Relaxed surfaces of Fr2ZrO3 (Cmce)

Miller indices refer to the conventional cell with roughly a = 6.5 Å, b = 13.0 Å, c = 14.4 Å. A slab's termination, or an adsorbate's site, needn't be the most stable one. Unless it was free, the lattice is the bulk crystal's, which may come from another functional.

A (010) slab (16 Fr, 24 O and 8 Zr atoms), relaxed in PBEsol:
48
Lattice="6.5093 0 0 0 14.4009 0 0 0 28.1149" pbc="T T F"
Fr 3.255 8.995 8.435
Fr 0 12.607 8.435
O 0 9.176 8.966
O 3.255 12.425 8.966
Fr 3.255 0.967 9.214
Fr 0 6.233 9.214
O 0 0.814 9.827
O 3.255 6.387 9.827
O 1.627 3.6 10.425
O 4.882 3.6 10.425
Zr 0 2.46 10.815
Zr 3.255 4.74 10.815
Zr 0 9.667 10.809
Zr 3.255 11.934 10.809
O 1.627 10.801 11.188
O 4.882 10.801 11.188
O 0 8.072 11.878
O 3.255 13.529 11.878
Fr 3.255 8.214 12.434
Fr 0 13.388 12.434
O 0 2.012 12.68
O 3.255 5.188 12.68
Fr 3.255 1.942 13.289
Fr 0 5.258 13.289
Fr 0 9.143 14.826
Fr 3.255 12.459 14.826
O 3.255 9.213 15.435
O 0 12.389 15.435
Fr 0 1.013 15.68
Fr 3.255 6.187 15.68
O 3.255 0.872 16.237
O 0 6.328 16.237
O 1.627 3.6 16.927
O 4.882 3.6 16.927
Zr 3.255 2.467 17.306
Zr 0 4.734 17.306
Zr 3.255 9.66 17.3
Zr 0 11.941 17.3
O 1.627 10.801 17.69
O 4.882 10.801 17.69
O 3.255 8.014 18.288
O 0 13.587 18.288
Fr 0 8.168 18.901
Fr 3.255 13.434 18.901
O 3.255 1.976 19.149
O 0 5.224 19.149
Fr 0 1.794 19.68
Fr 3.255 5.406 19.68
